Relaxed structures: amorphous SiO2/HfO2 with an oxide layer of 75% B and 25% V

Each slab has the added oxide between SiO2 below and HfO2 above. Learned potentials melted, quenched and relaxed it. DFT then relaxed only its middle, for up to 12 steps.

A slab (B6Hf24O110Si24V2), relaxed in r2SCAN:
166
Lattice="10.5 0 0 0 10.5 0 0 0 29" pbc="T T F"
O 8.038 7.598 5.364
O 1.297 8.131 5.449
O 9.515 9.741 5.386
O 1.598 0.231 5.613
O 1.614 5.299 5.566
O 8.597 4.931 5.749
O 6.602 9.758 5.842
O 2.584 2.646 5.863
Si 0.568 9.525 5.947
Si 8.099 9.102 5.993
O 4.185 0.449 6.324
Si 8.619 6.443 6.327
Si 1.216 6.733 6.29
Si 2.69 1.112 6.446
O 0.085 3.268 6.361
Si 1.607 3.85 6.371
O 10.165 6.702 6.729
Si 9.147 3.828 6.825
O 7.977 2.748 6.991
Si 5.559 10.349 6.982
O 2.138 6.81 7.625
O 8.351 9.051 7.605
O 0.426 9.484 7.573
O 6.371 1.012 7.729
O 7.773 6.522 7.7
O 2.039 4.202 7.889
O 2.243 1.185 8.015
O 9.152 0.88 8.191
Si 7.746 1.691 8.186
O 5.19 9.317 8.214
O 9.245 4.48 8.333
Si 9.56 9.828 8.361
Si 2.451 5.575 8.637
Si 8.066 5.465 8.881
O 4.051 5.562 8.883
O 6.657 4.666 8.96
Si 2.666 1.145 9.575
O 4.224 0.756 9.659
O 7.58 2.042 9.747
Si 5.029 9.87 9.715
Si 5.346 5.219 9.776
O 9.678 9.2 9.817
O 1.72 5.641 10.071
O 2.641 2.64 10.204
O 8.291 5.999 10.422
O 4.155 8.701 10.371
O 1.833 0.146 10.533
O 6.411 10.237 10.477
O 5.653 6.579 10.647
O 4.864 4.055 10.79
Si 7.346 0.988 10.963
Si 3.604 3.234 11.345
Si 4.601 7.577 11.427
Si 9.39 9.345 11.4
O 8.657 0.279 11.569
Si 2.101 5.702 11.642
O 3.349 6.658 11.869
O 8.534 8.094 11.933
Si 8.16 6.524 12
O 6.795 1.96 12.093
Si 1.596 10.303 12.133
O 2.57 4.199 12.208
O 0.267 9.391 12.208
O 4.198 2.14 12.358
O 0.822 6.194 12.445
O 5.016 8.399 12.739
O 1.348 1.232 12.857
O 9.122 5.541 12.856
O 2.735 9.43 12.873
O 6.872 6.463 13.048
B 10.434 5.351 13.086
Si 5.636 2.171 13.153
O 5.845 3.625 13.85
O 0.392 4.365 13.87
Hf 1.513 2.76 14.034
V 3.765 8.529 14.122
O 5.68 0.998 14.239
Si 6.499 6.71 14.62
O 2.512 7.437 14.726
O 3.23 2.467 14.946
O 5.125 7.519 14.951
B 5.919 3.976 15.172
O 3.701 9.819 15.224
O 7.771 7.488 15.361
O 6.228 5.292 15.455
Hf 4.408 1.179 15.69
O 0.658 2.256 15.695
O 5.65 3.031 16.149
O 0.006 0.02 16.167
B 0.785 1.107 16.385
O 0.018 5.919 16.547
Hf 1.842 6.878 16.509
B 7.928 7.86 16.659
O 5.571 9.573 17.065
O 8.931 8.535 17.322
B 0.381 4.936 17.397
O 1.725 0.919 17.452
O 3.558 7.262 17.545
O 1.776 4.925 17.581
O 6.942 7.506 17.59
O 4.33 1.323 17.785
O 1.278 8.305 17.762
O 4.292 4.658 17.932
Hf 0.028 9.894 18.04
O 6.766 1.222 18.081
O 10.057 4.083 18.12
O 6.831 4.689 18.064
Hf 5.372 6.301 18.205
Hf 5.513 3.069 18.277
O 9.949 1.563 18.418
V 5.483 10.379 18.424
B 10.345 2.862 19.011
Hf 2.681 1.191 19.242
Hf 8.051 8.057 19.334
O 3.895 9.908 19.261
Hf 2.813 4.776 19.39
O 9.213 6.509 19.44
Hf 2.67 8.049 19.357
Hf 8.216 1.288 19.489
Hf 8.253 4.801 19.457
O 9.059 9.889 19.5
O 1.192 2.874 19.622
O 3.806 2.9 19.615
O 6.507 9.727 19.736
O 1.521 6.429 19.847
O 4.052 6.449 19.784
O 1.382 9.982 19.759
O 6.715 2.92 19.912
O 6.649 6.489 19.872
O 9.262 3.04 19.988
O 2.528 1.182 21.485
O 7.778 1.182 21.489
O 2.525 4.682 21.487
O 7.777 4.681 21.491
O 2.528 8.182 21.483
O 7.779 8.181 21.489
O -0.001 1.182 21.677
O 5.25 1.182 21.681
O 5.248 4.68 21.68
O 10.498 4.683 21.681
O 5.252 8.181 21.68
O 10.499 8.182 21.68
Hf 1.114 2.933 21.968
Hf 6.365 2.932 21.973
Hf 1.113 6.433 21.967
Hf 6.364 6.43 21.971
Hf 1.115 9.932 21.966
Hf 6.366 9.931 21.971
Hf 3.778 1.18 23.07
Hf 9.03 1.18 23.072
Hf 3.777 4.679 23.071
Hf 9.028 4.681 23.075
Hf 3.778 8.18 23.068
Hf 9.029 8.181 23.073
O 2.482 2.933 23.443
O 7.734 2.933 23.448
O 2.481 6.436 23.442
O 7.732 6.433 23.447
O 2.483 9.935 23.44
O 7.733 9.934 23.446
O 4.925 2.931 23.498
O 10.176 2.93 23.494
O 4.923 6.429 23.493
O 10.175 6.432 23.496
O 4.925 9.93 23.493
O 10.176 9.932 23.493

A slab (B6Hf24O110Si24V2), relaxed in r2SCAN:
166
Lattice="10.5 0 0 0 10.5 0 0 0 29" pbc="T T F"
O 3.55 8.438 5.247
O 6.117 7.909 5.308
O 0.806 8.001 5.441
O 8.722 7.001 5.479
O 2.307 5.9 5.688
O 5.354 0.035 5.906
O 6.654 5.325 5.949
Si 2.321 7.546 5.869
Si 4.986 8.916 5.933
Si 7.18 6.887 6.039
O 6.625 2.439 6.31
Si 10.06 7.42 6.345
Si 6.469 0.862 6.831
O 7.717 10.283 6.775
O 0.992 3.598 6.882
Si 6.401 3.985 6.892
Si 1.484 5.181 6.936
O 0.138 6.085 7.106
O 9.618 8.591 7.397
O 4.889 4.062 7.461
O 7.299 7.582 7.525
O 2.421 7.739 7.484
O 4.834 8.659 7.54
Si 8.091 9.01 7.762
O 7.447 4.266 8.091
Si 1.266 2.675 8.217
O 2.571 5.163 8.162
O 0.709 1.144 8.329
Si 3.432 8.661 8.334
O 2.777 10.134 8.326
O 2.889 2.609 8.408
O 6.251 1.048 8.456
Si 3.678 4.028 8.528
O 8.788 1.534 9.191
Si 1.574 0.166 9.284
O 7.838 9.58 9.254
O 0.329 3.333 9.405
Si 7.463 0.653 9.487
Si 7.694 4.868 9.57
O 8.585 6.195 9.806
O 3.753 8.19 9.852
O 0.816 9.407 9.961
Si 9.547 2.631 10.112
O 4.042 4.176 10.08
O 6.287 5.297 10.222
O 1.954 1.129 10.524
O 8.461 3.759 10.452
O 7.026 0.942 10.991
Si 5.243 4.46 11.113
O 4.382 1.355 11.19
O 9.531 8.079 11.201
Si 8.458 6.923 11.258
O 7.009 7.595 11.446
Si 0.471 8.718 11.382
Si 4.106 8.662 11.368
O 5.545 9.386 11.547
O 9.914 1.931 11.556
O 6.065 3.21 11.649
O 1.52 7.499 11.712
Si 2.953 0.877 11.767
Si 5.823 1.635 11.813
O 3.043 9.748 11.899
B 6.704 8.804 11.97
O 4.663 5.144 12.436
O 4.197 7.428 12.377
O 8.663 5.934 12.545
B 3.803 6.165 12.635
O 0.357 9.694 12.655
B 1.507 6.708 12.823
O 7.507 9.439 12.873
O 2.518 1.559 13.128
O 2.56 5.907 13.128
V 9.751 2.501 13.2
O 10.4 4.106 13.232
O 5.865 1.29 13.379
O 0.41 6.67 13.641
Si 9.752 5.553 13.675
O 8.118 2.52 13.782
B 0.243 9.466 14.017
O 0.075 1.56 14.228
Si 7.948 9.4 14.424
Si 6.894 1.697 14.55
O 9.53 9.222 14.59
O 1.354 9.567 14.799
Hf 2.071 0.893 14.985
O 7.259 8.065 15.031
O 7.48 0.295 15.139
O 9.204 5.332 15.171
O 3.901 0.918 15.615
O 6.244 2.652 15.67
O 5.642 6.554 16.012
B 6.387 7.732 15.998
O 1.368 1.582 16.703
O 4.371 4.092 16.833
O 0.439 3.968 16.908
V 9.482 4.756 16.864
Hf 6.345 4.586 16.97
O 6.018 8.615 17.001
Hf 4.648 1.977 17.076
O 8.363 3.484 17.165
O 0.832 7.326 17.152
O 2.864 8.655 17.188
O 7.874 5.985 17.279
B 1.452 8.514 17.26
Hf 4.431 7.285 17.638
O 0.898 9.614 17.916
O 2.895 6.043 18.057
O 8.287 9.772 18.103
O 4.672 0.347 18.343
O 3.189 2.603 18.344
O 6.127 2.943 18.258
Hf 1.143 2.403 18.418
O 5.418 5.667 18.539
O 9.883 5.313 18.59
Hf 3.771 4.439 18.833
Hf 6.375 9.676 18.815
O 9.786 1.622 18.939
Hf 1.061 6.429 18.961
Hf 2.973 9.768 19.074
Hf 7.998 2.631 19.169
Hf 8.24 6.438 19.214
O 4.62 8.474 19.19
Hf 9.802 9.794 19.216
O 9.842 7.769 19.422
O 1.757 4.426 19.571
O 1.795 0.851 19.665
O 7.085 0.94 19.709
O 7.563 4.536 19.717
O 7.095 8 19.71
O 1.966 8.073 19.738
O 3.259 2.762 21.314
O 8.508 2.76 21.313
O 3.26 6.251 21.313
O 8.508 6.256 21.312
O 3.262 9.752 21.308
O 8.515 9.754 21.312
O 0.729 2.755 21.503
O 5.98 2.756 21.507
O 0.73 6.254 21.504
O 5.981 6.254 21.509
O 0.735 9.755 21.511
O 5.985 9.753 21.501
Hf 1.846 1.006 21.793
Hf 7.098 1.006 21.789
Hf 1.849 4.505 21.795
Hf 7.098 4.505 21.795
Hf 1.849 8.003 21.791
Hf 7.101 8.004 21.794
Hf 4.511 2.755 22.9
Hf 9.76 2.755 22.898
Hf 4.512 6.253 22.901
Hf 9.763 6.254 22.898
Hf 4.514 9.752 22.893
Hf 9.761 9.754 22.9
O 0.405 1.006 23.322
O 3.215 1.007 23.264
O 5.656 1.002 23.314
O 8.462 1.008 23.265
O 0.409 4.502 23.321
O 3.216 4.512 23.273
O 5.66 4.501 23.325
O 8.467 4.512 23.271
O 0.411 8.002 23.321
O 3.218 8.005 23.263
O 5.661 8.006 23.321
O 8.469 8.007 23.27

A slab (B6Hf24O110Si24V2), relaxed in r2SCAN:
166
Lattice="10.5 0 0 0 10.5 0 0 0 29" pbc="T T F"
O 10.174 3.996 5.248
O 0.719 6.55 5.316
O 10.313 9.225 5.408
O 7.575 3.194 5.55
O 9.475 1.37 5.639
O 2.319 4.42 5.626
O 6.128 1.006 5.726
O 4.923 3.544 5.9
Si 0.816 5 5.88
Si 9.132 2.937 5.956
Si 0.765 8.012 6.019
O 2.261 8.677 6.079
Si 6.217 2.586 6.227
O 4.152 6.164 6.168
Si 10.264 0.127 6.293
O 5.412 8.695 6.302
Si 3.755 4.588 6.399
O 3.888 0.28 6.479
O 1.303 0.606 6.508
Si 5.433 10.312 6.62
Si 2.505 10.096 6.881
Si 4.936 7.294 7.045
O 0.504 5.069 7.478
O 6.242 6.45 7.492
O 9.269 3.171 7.56
O 0.287 7.834 7.563
O 9.679 10.195 7.755
O 6.409 2.52 7.852
O 8.171 8.088 7.913
O 3.454 4.271 7.963
O 6.099 10.469 8.103
Si 9.75 4.507 8.345
O 4.032 7.667 8.349
Si 9.619 8.668 8.313
O 8.523 5.543 8.472
Si 7.463 6.754 8.485
O 2.544 9.824 8.473
Si 6.594 1.3 8.913
Si 3.318 8.724 9.341
Si 3.131 4.015 9.521
O 1.979 2.871 9.716
O 10.128 3.996 9.81
O 10.014 8.519 9.897
O 7.049 7.041 10.024
O 7.316 1.236 10.228
O 4.531 3.586 10.213
O 2.165 8.032 10.201
O 4.46 9.483 10.18
O 2.622 5.321 10.359
Si 0.649 3.079 10.661
Si 0.711 8.039 10.906
O 10.485 1.754 11.285
O 0.521 6.512 11.412
Si 5.161 4.063 11.64
O 5.601 5.618 11.61
Si 6.551 6.923 11.559
Si 1.692 5.442 11.707
Si 4.803 9.535 11.767
O 6.347 3.032 11.908
O 1.053 3.978 11.95
O 5.831 8.3 12.032
O 5.298 0.496 12.201
O 0.804 8.927 12.249
O 1.807 0.775 12.436
B 0.469 1.102 12.391
O 3.413 9.15 12.467
O 7.707 6.741 12.704
O 7.774 0.928 12.812
Si 6.342 1.638 12.754
O 4.058 3.915 12.829
Si 2.022 9.745 12.975
O 2.534 5.737 13.079
O 10.219 0.701 13.455
B 3.301 4.721 13.636
Si 8.724 0.328 13.945
O 8.488 9.191 14.008
O 5.948 2.136 14.228
V 7.895 7.576 14.272
O 2.037 9.644 14.58
O 4.833 9.214 14.736
O 3.312 4.495 14.978
O 8.933 6.774 15.134
B 5.065 7.958 15.215
O 4.076 0.878 15.425
O 8.368 0.89 15.39
O 6.403 7.507 15.362
B 4.904 10.349 15.499
O 1.809 2.072 15.726
Hf 5.026 2.992 15.721
O 5.966 4.728 15.746
O 4.111 7.141 15.662
V 2.01 0.289 15.931
O 1.016 7.136 16.114
O 0.385 0.055 16.346
Hf 2.567 5.981 16.375
O 5.95 10.299 16.471
B 2.239 3.008 16.608
O 1.463 4.133 16.839
O 6.256 2.406 17.12
Hf 7.673 1.179 17.172
Hf 6.005 6.004 17.2
O 3.416 2.825 17.331
O 2.679 10.307 17.391
O 4.155 5.569 17.749
B 5.793 9.754 17.743
O 9.385 1.953 17.85
O 9.338 9.005 17.807
Hf 0.144 7.352 17.858
O 9.747 5.5 17.998
O 4.834 8.905 18.071
O 1.899 6.469 18.342
Hf 0.163 0.109 18.389
O 6.853 4.762 18.425
Hf 0.085 3.555 18.473
O 7.202 7.287 18.59
O 6.828 10.226 18.552
O 1.248 1.728 18.839
O 1.237 8.937 18.949
Hf 3.224 9.099 19.334
Hf 3.093 2.288 19.446
Hf 8.267 5.58 19.459
Hf 8.167 8.893 19.478
O 1.76 3.993 19.56
Hf 3.172 5.491 19.556
O 9.389 0.035 19.917
O 3.871 0.415 19.895
O 9.443 7.326 19.945
O 4.279 3.815 19.981
O 9.392 3.932 19.983
O 3.952 7.342 20.02
O 2.911 2.091 21.614
O 8.162 2.094 21.618
O 2.902 5.577 21.617
O 8.152 5.578 21.619
O 2.909 9.081 21.616
O 8.162 9.081 21.617
O 0.185 2.083 21.808
O 5.436 2.087 21.811
O 0.179 5.58 21.813
O 5.428 5.586 21.818
O 0.186 9.078 21.805
O 5.432 9.082 21.812
Hf 4.321 0.336 22.1
Hf 9.572 0.33 22.099
Hf 4.315 3.834 22.104
Hf 9.562 3.83 22.104
Hf 4.315 7.333 22.104
Hf 9.567 7.329 22.101
Hf 1.653 2.083 23.196
Hf 6.904 2.086 23.201
Hf 1.648 5.578 23.2
Hf 6.899 5.583 23.204
Hf 1.652 9.078 23.196
Hf 6.902 9.083 23.198
O 0.504 0.328 23.623
O 2.943 0.334 23.565
O 5.755 0.334 23.626
O 8.195 0.335 23.565
O 0.498 3.83 23.63
O 2.939 3.832 23.574
O 5.748 3.834 23.633
O 8.189 3.834 23.579
O 0.5 7.331 23.629
O 2.94 7.331 23.571
O 5.75 7.338 23.634
O 8.192 7.331 23.569

A slab (B6Hf24O110Si24V2), relaxed in r2SCAN:
166
Lattice="10.5 0 0 0 10.5 0 0 0 29" pbc="T T F"
O 3.506 0.895 5.175
O 6.03 0.002 5.302
O 0.724 1.404 5.325
O 8.492 1.073 5.403
O 3.828 8.836 5.614
Si 4.524 10.298 5.838
Si 2.151 1.126 6.058
Si 7.138 0.727 6.248
Si 9.848 1.529 6.183
O 7.426 4.479 6.231
O 1.508 7.546 6.176
O 4.62 3.964 6.287
O 1.972 4.996 6.384
O 9.909 5.659 6.466
O 9.697 3.078 6.589
Si 2.565 8.672 6.658
O 6.497 2.115 6.819
Si 0.924 6.165 6.85
O 1.912 10.171 6.78
Si 6.124 3.7 6.89
Si 8.919 4.444 6.937
O 2.488 2.455 6.954
Si 3.104 3.962 6.955
O 7.571 10.186 7.432
O 4.598 0.019 7.476
O 9.974 0.565 7.496
O 3.237 8.404 8.133
Si 8.942 10.105 8.314
O 6.092 4.233 8.434
O 3.309 4.565 8.42
O 0.801 6.593 8.419
O 9.435 8.549 8.548
O 8.658 4.427 8.556
Si 4.135 9.627 8.761
Si 10.48 7.616 9.381
Si 7.319 4.4 9.494
O 5.471 9.065 9.529
O 8.725 0.373 9.678
O 3.362 0.082 9.83
Si 3.296 4.824 9.996
O 1.079 8.587 10.081
O 7.008 5.764 10.298
O 1.741 5.094 10.447
O 4.362 5.986 10.378
O 7.375 3.292 10.682
O 9.646 7.015 10.657
O 3.806 3.569 10.9
Si 5.898 9.069 11.106
Si 8.653 0.088 11.242
Si 5.733 6.084 11.248
Si 3.432 0.111 11.466
O 7.344 9.68 11.481
Si 0.855 9.091 11.602
O 5.888 7.594 11.715
O 9.937 9.805 11.775
O 8.724 1.502 11.947
O 4.791 9.899 11.887
Si 1.392 4.958 12.042
O 2.068 9.982 12.023
Si 7.597 2.655 12.159
O 3.441 1.47 12.266
Si 3.264 3.023 12.334
Si 9.87 6.918 12.285
O 1.69 3.43 12.492
O 10.396 5.394 12.496
O 5.792 5.169 12.6
O 0.726 7.829 12.633
O 2.565 5.874 12.669
O 6.334 1.844 12.849
O 8.678 7.498 13.209
O 8.095 3.351 13.531
O 4.05 3.555 13.645
O 3.473 8.886 13.923
Si 5.076 4.746 13.994
Hf 2.843 7.036 14.182
O 6.302 8.329 14.32
V 7.824 8.676 14.377
O 7.906 10.404 14.47
Hf 7.167 1.863 14.651
O 4.399 5.984 14.754
B 3.456 9.591 15.066
O 4.259 0.22 15.176
O 6.034 4.021 15.182
O 1.478 6.414 15.362
O 8.883 2.181 15.852
B 10.137 2.211 15.918
O 0.895 2.225 16.044
O 6.968 6.01 15.96
O 8.36 7.942 16
B 8.219 6.535 16.063
O 2.701 9.108 16.094
B 4.544 1.052 16.187
O 5.798 1.648 16.283
B 6.493 4.778 16.264
O 9.298 5.811 16.331
Hf 0.649 6.176 17.059
O 3.74 1.42 17.241
O 0.33 8.22 17.498
O 6.402 4.306 17.562
O 0.886 4.304 17.709
O 1.436 0.288 17.905
Hf 1.883 2.402 17.897
O 4.338 8.438 17.924
Hf 2.18 8.856 18.004
O 6.967 9.207 18.019
O 3.51 3.746 18.149
Hf 5.27 2.504 18.311
Hf 8.946 8.201 18.34
O 2.374 6.653 18.388
O 7.322 6.899 18.594
O 9.184 10.459 18.603
O 7.023 1.798 18.839
V 5.697 8.082 18.768
O 9.901 6.306 18.915
O 0.187 2.365 19.085
Hf 3.424 5.284 19.441
Hf 7.29 0.026 19.522
Hf 10.436 4.483 19.526
Hf 6.907 5.176 19.511
O 5.144 6.487 19.519
Hf 0.373 0.418 19.593
O 4.707 1.15 19.853
O 2.342 1.41 20.002
O 5.298 3.975 19.977
O 1.669 9.264 20.003
O 8.538 4.088 20.05
O 5.577 9.157 20.094
O 1.836 4.263 20.165
O 8.622 8.857 20.189
B 3.517 0.918 20.428
O 0.016 0.043 21.708
O 3.511 0.041 21.712
O 7.015 0.042 21.713
O 0.018 5.292 21.704
O 3.503 5.292 21.704
O 7.007 5.291 21.7
O 0.017 2.765 21.906
O 3.514 2.765 21.904
O 7.019 2.766 21.902
O 0.011 8.017 21.899
O 3.51 8.016 21.905
O 7.012 8.015 21.896
Hf 1.765 3.883 22.192
Hf 5.264 3.881 22.186
Hf 8.768 3.88 22.189
Hf 1.76 9.133 22.192
Hf 5.262 9.133 22.196
Hf 8.763 9.133 22.192
Hf 0.017 1.294 23.296
Hf 3.516 1.296 23.295
Hf 7.017 1.298 23.295
Hf 0.011 6.547 23.289
Hf 3.508 6.543 23.289
Hf 7.01 6.546 23.285
O 1.763 0.002 23.667
O 5.265 0.003 23.669
O 8.77 0.003 23.665
O 1.767 2.445 23.723
O 5.268 2.445 23.715
O 8.766 2.446 23.722
O 1.761 5.253 23.666
O 5.258 5.252 23.655
O 8.761 5.255 23.656
O 1.757 7.696 23.719
O 5.263 7.693 23.717
O 8.758 7.695 23.716

A slab (B6Hf24O110Si24V2), relaxed in r2SCAN:
166
Lattice="10.5 0 0 0 10.5 0 0 0 29" pbc="T T F"
O 4.682 3.587 5.239
O 3.889 1.062 5.324
O 5.248 6.187 5.317
O 7.399 4.626 5.351
O 4.439 8.883 5.414
O 2.062 2.992 5.676
Si 5.783 4.693 5.735
O 0.279 1.008 5.756
O 9.86 3.636 5.928
Si 3.622 2.554 5.963
O 8.658 9.953 6.012
O 9.553 6.292 6.086
Si 5.192 7.603 6.112
Si 4.602 10.347 6.121
Si 0.587 2.57 6.248
O 6.201 0.14 6.288
Si 8.778 4.847 6.252
O 6.732 8.081 6.389
O 0.325 8.695 6.523
Si 10.162 10.208 6.553
Si 7.301 9.563 6.791
Si 10.303 7.266 7.177
O 5.727 4.439 7.327
O 4.367 7.405 7.482
O 3.867 2.398 7.582
O 4.069 10.345 7.666
O 8.222 4.952 7.799
O 1.017 6.368 7.793
O 0.714 2.523 7.864
O 10.142 0.188 8.108
O 9.318 7.638 8.421
O 7.586 9.566 8.394
Si 6.739 4.906 8.485
Si 4.22 1.172 8.608
Si 10.347 1.604 8.875
Si 4.479 6.776 8.955
O 3.244 5.711 9.097
O 5.981 6.192 9.095
O 8.94 2.346 9.174
Si 1.643 5.958 9.235
O 5.693 1.347 9.301
Si 8.499 8.645 9.381
O 6.863 3.907 9.716
O 3.21 0.988 9.859
O 0.964 4.652 9.96
O 4.283 7.871 10.114
O 1.349 7.212 10.231
O 0.612 1.431 10.258
Si 8.143 3.161 10.326
O 7.528 7.867 10.435
O 9.48 9.474 10.389
Si 6.152 1.183 10.871
O 9.083 4.271 11.049
O 6.511 10.145 11.129
O 7.446 2.064 11.296
Si 0.168 4.47 11.383
Si 3.482 0.76 11.455
Si 4.114 8.187 11.691
Si 6.957 8.712 11.709
O 4.859 1.556 11.787
O 3.633 9.707 11.809
Si 0.709 1.559 11.858
Si 1.315 7.187 11.856
Si 9.714 9.457 12.008
O 0.491 3.124 12.242
O 2.231 1.284 12.314
O 0.582 5.774 12.273
O 2.886 7.3 12.341
O 5.621 8.015 12.341
O 10.172 0.456 12.448
O 0.408 8.417 12.375
O 8.273 8.982 12.671
O 4.535 0.45 14.672
O 2.899 5.374 14.863
O 9.209 7.059 15.062
O 9.908 9.35 15.133
O 10.248 1.224 15.174
O 4.527 7.054 15.203
B 3.232 6.612 15.323
B 8.979 8.367 15.351
O 6.702 1.924 15.655
B 9.966 0.043 15.798
O 6.022 5.275 15.789
V 5.154 1.178 15.935
O 0.511 4.236 15.926
O 2.324 7.373 16.038
Hf 2.594 3.889 16.109
B 5.423 6.48 16.062
O 7.837 8.794 16.06
O 4.38 2.808 16.338
O 8.49 3.862 16.418
Hf 9.599 5.669 16.41
Hf 10.179 2.49 16.676
Hf 6.503 3.631 16.718
O 9.773 0.196 17.179
O 5.311 0.156 17.343
O 1.676 2.379 17.307
O 5.645 7.085 17.267
B 1.786 7.294 17.283
B 7.761 8.295 17.314
O 0.475 6.886 17.423
O 2.895 5.005 17.595
O 8.417 7.098 17.593
O 2.525 0.03 18.369
O 7.221 8.914 18.431
O 6.217 2.353 18.546
O 9.58 5.052 18.475
O 2.474 7.599 18.455
O 9.54 2.261 18.592
O 6.253 4.878 18.564
Hf 5.998 0.056 19.199
Hf 9.687 0.208 19.244
Hf 2.553 1.931 19.169
Hf 6.039 7.1 19.161
Hf 9.731 7.065 19.282
O 10.425 8.879 19.326
Hf 2.699 5.201 19.532
O 4.884 8.817 19.548
Hf 2.912 9.19 19.599
O 4.052 3.498 19.674
O 1.34 3.572 19.695
V 6.1 3.619 19.705
Hf 9.812 3.751 19.852
O 7.84 0.602 19.976
O 4.268 0.856 20.036
O 0.866 1.019 20.073
O 0.867 6.158 20.107
O 4.375 6.261 20.052
O 7.848 6.669 20.089
O 7.704 3.506 20.281
O 2.598 4.876 21.671
O 6.096 4.875 21.671
O 9.592 4.877 21.674
O 2.607 10.126 21.668
O 6.108 10.125 21.672
O 9.603 10.127 21.668
O 2.6 2.155 21.861
O 6.101 2.154 21.868
O 9.6 2.158 21.865
O 2.601 7.404 21.865
O 6.103 7.405 21.867
O 9.602 7.405 21.866
Hf 0.85 1.042 22.147
Hf 4.35 1.041 22.151
Hf 7.851 1.041 22.154
Hf 0.85 6.291 22.154
Hf 4.351 6.291 22.152
Hf 7.85 6.29 22.155
Hf 2.598 3.626 23.254
Hf 6.097 3.629 23.257
Hf 9.597 3.627 23.258
Hf 2.604 8.879 23.253
Hf 6.106 8.878 23.258
Hf 9.604 8.878 23.255
O 0.843 4.923 23.628
O 4.346 4.926 23.629
O 7.841 4.923 23.632
O 0.853 10.174 23.62
O 4.355 10.177 23.629
O 7.856 10.174 23.63
O 0.85 2.48 23.678
O 4.345 2.483 23.677
O 7.849 2.48 23.682
O 0.854 7.732 23.681
O 4.353 7.735 23.677
O 7.855 7.731 23.683

A slab (B6Hf24O110Si24V2), relaxed in r2SCAN:
166
Lattice="10.5 0 0 0 10.5 0 0 0 29" pbc="T T F"
O 6.951 3.549 5.232
O 6.337 0.711 5.302
O 4.456 2.57 5.603
O 8.089 6.135 5.558
O 9.718 8.455 5.615
Si 6.037 2.273 5.744
O 7.079 8.586 5.784
O 1.895 8.942 5.766
O 0.237 0.528 5.909
Si 8.378 7.651 6.15
O 2.039 2.406 6.239
Si 7.242 4.876 6.204
Si 0.393 9.435 6.208
Si 6.135 9.835 6.223
O 3.613 6.975 6.294
O 4.548 9.423 6.274
O 5.799 5.492 6.598
Si 3.227 8.515 6.621
O 9.952 2.892 6.73
Si 0.662 1.818 6.815
Si 3.451 2.865 6.858
O 3.433 4.455 7.14
Si 4.321 5.8 7.164
O 6.229 2.314 7.341
O 8.01 4.345 7.549
O 8.595 7.397 7.737
O 6.647 10.227 7.721
O 0.296 9.447 7.821
Si 8.977 3.139 8.013
O 2.76 8.645 8.195
Si 6.831 1.205 8.342
O 3.767 2.085 8.276
O 0.946 1.65 8.426
O 8.358 1.677 8.444
O 4.397 6.359 8.661
Si 1.286 8.733 8.883
O 0.512 7.299 9.059
Si 9.347 7.421 9.19
O 9.813 3.486 9.358
O 5.906 1.37 9.688
Si 4.457 2.151 9.717
Si 0.667 2.653 9.673
O 1.767 3.829 9.887
O 4.815 3.761 9.886
Si 4.746 5.416 10
O 8.713 6.199 10.049
O 9.052 8.782 10.074
O 1.565 9.709 10.153
O 6.116 6.012 10.636
O 3.419 1.262 10.66
O 0.776 1.644 10.928
O 3.429 5.63 10.906
Si 1.976 0.529 11.035
Si 2.253 4.554 11.241
Si 7.616 6.194 11.254
Si 8.689 8.999 11.664
O 7.846 10.374 11.874
O 1.132 5.443 12.015
O 7.819 7.639 12.024
O 7.698 2.254 12.259
O 2.771 3.434 12.296
O 7.914 4.942 12.257
B 7.248 0.97 12.43
O 1.863 7.894 12.624
O 10.037 9.156 12.561
O 1.9 10.493 12.573
O 5.565 3.899 12.658
Si 7.143 3.663 12.92
O 6.091 0.799 13.186
Si 1.796 6.39 13.172
Si 1.06 9.209 13.154
O 3.216 5.785 13.633
Hf 3.96 3.977 13.724
B 5.485 0.919 14.372
O 7.267 3.571 14.527
O 0.876 6.298 14.506
O 4.551 1.972 14.605
B 10.056 6.155 14.823
O 9.217 7.216 14.799
O 1.137 9.153 14.768
O 2.237 3.157 15.197
B 7.891 7.236 15.233
O 7.284 8.477 15.19
O 9.72 4.898 15.255
O 5.624 0.049 15.407
O 8.096 0.549 15.526
O 7.299 6.127 15.689
O 2.613 0.444 15.778
O 4.479 4.676 15.779
V 3.259 1.917 15.897
O 9.441 2.519 15.853
O 3.402 7.233 15.922
Si 7.027 9.873 15.932
B 9.036 1.255 16.21
Hf 7.903 4.263 16.232
Hf 0.534 3.694 16.414
Hf 2.236 8.916 16.432
V 3.596 5.754 16.678
O 9.675 0.604 17.234
O 2.024 5.056 17.243
O 1.05 2.058 17.505
O 3.799 2.31 17.457
O 7.277 2.773 17.509
O 6.953 9.635 17.528
B 0.473 0.824 17.594
O 3.8 9.391 17.593
O 9.77 4.539 17.749
O 1.502 7.661 17.782
O 1.177 10.191 17.976
O 7.232 5.523 18.191
O 4.17 5.957 18.345
O 9.443 8.871 18.922
Hf 2.074 5.872 19.245
O 5.336 0.873 19.337
Hf 6.951 2.276 19.346
Hf 8.996 5.517 19.295
Hf 0.779 8.681 19.347
Hf 7.572 9.163 19.314
Hf 4.311 9.563 19.372
Hf 3.78 2.327 19.454
Hf 5.919 5.963 19.533
O 5.619 7.995 19.463
O 5.374 3.631 19.611
O 0.216 6.559 19.558
O 2.667 4.016 19.918
O 2.912 0.466 20.005
O 7.938 0.528 19.978
O 7.888 7.145 20.019
O 2.739 7.65 20.002
O 8.187 3.861 20.052
O 1.391 2.204 21.617
O 6.639 2.204 21.623
O 1.391 5.705 21.618
O 6.64 5.704 21.624
O 1.391 9.203 21.619
O 6.641 9.203 21.623
O 3.918 2.199 21.819
O 9.166 2.199 21.819
O 3.918 5.699 21.817
O 9.167 5.7 21.818
O 3.919 9.199 21.815
O 9.169 9.198 21.819
Hf 2.806 0.449 22.102
Hf 8.055 0.448 22.108
Hf 2.806 3.949 22.102
Hf 8.054 3.949 22.107
Hf 2.805 7.449 22.101
Hf 8.055 7.449 22.107
Hf 0.143 2.198 23.203
Hf 5.391 2.198 23.208
Hf 0.142 5.699 23.204
Hf 5.39 5.698 23.207
Hf 0.143 9.197 23.205
Hf 5.391 9.197 23.206
O 4.246 0.448 23.63
O 9.498 0.448 23.631
O 1.438 0.453 23.575
O 6.686 0.451 23.58
O 4.245 3.95 23.629
O 9.498 3.949 23.629
O 1.438 3.95 23.574
O 6.687 3.951 23.581
O 4.245 7.449 23.629
O 9.497 7.448 23.632
O 1.439 7.452 23.576
O 6.686 7.452 23.581
